Relaxed surfaces of In2Ti5N3 (R-3m)

Miller indices refer to the conventional cell with roughly a = 3.1 Å, c = 49.3 Å. A slab's termination, or an adsorbate's site, needn't be the most stable one. Unless it was free, the lattice is the bulk crystal's, which may come from another functional.

A (0001) slab (2 In, 3 N and 5 Ti atoms), relaxed in r2SCAN with the first 5 atoms held:
10
Lattice="3.0604 0 0 -1.5302 2.6504 0 0 0 28.7315" pbc="T T F"
In 0 0 11.991
Ti 1.53 0.883 14.387
N 0 1.767 15.446
Ti 0 0 16.686
N 1.53 0.883 17.927
Ti 0 0 7.38
N 0 1.767 8.477
Ti 1.53 0.883 9.589
Ti 0 1.767 18.997
In 0 0 21.439

A (0001) slab with N added as an adsorbate (6 In, 10 N and 15 Ti atoms), relaxed in r2SCAN with the first 21 atoms held:
31
Lattice="0 5.3007 0 -4.5906 2.6504 0 0 0 28.7315" pbc="T T F"
In 0 0 6.042
In -1.53 2.65 6.042
In -3.06 5.301 6.042
Ti -3.06 1.767 8.484
Ti 0 1.767 8.484
Ti -1.53 4.417 8.484
N -1.53 0.883 9.555
N -3.06 3.534 9.555
N 0 3.534 9.555
Ti 0 0 10.795
Ti -1.53 2.65 10.795
Ti -3.06 5.301 10.795
N -3.06 1.767 12.036
N 0 1.767 12.036
N -1.53 4.417 12.036
Ti -1.53 0.883 13.095
Ti -3.06 3.534 13.095
Ti 0 3.534 13.095
In 0 0 15.491
In -1.53 2.65 15.491
In -3.06 5.301 15.491
Ti -4.588 6.183 17.824
Ti -1.528 0.882 17.914
Ti -3.058 3.532 17.914
N -4.588 4.425 19.013
N -1.519 4.411 19.014
N -3.066 7.061 19.013
Ti -1.4 2.722 20.196
Ti -3.185 5.373 20.196
Ti -4.588 7.802 20.196
N -4.587 6.182 21.238
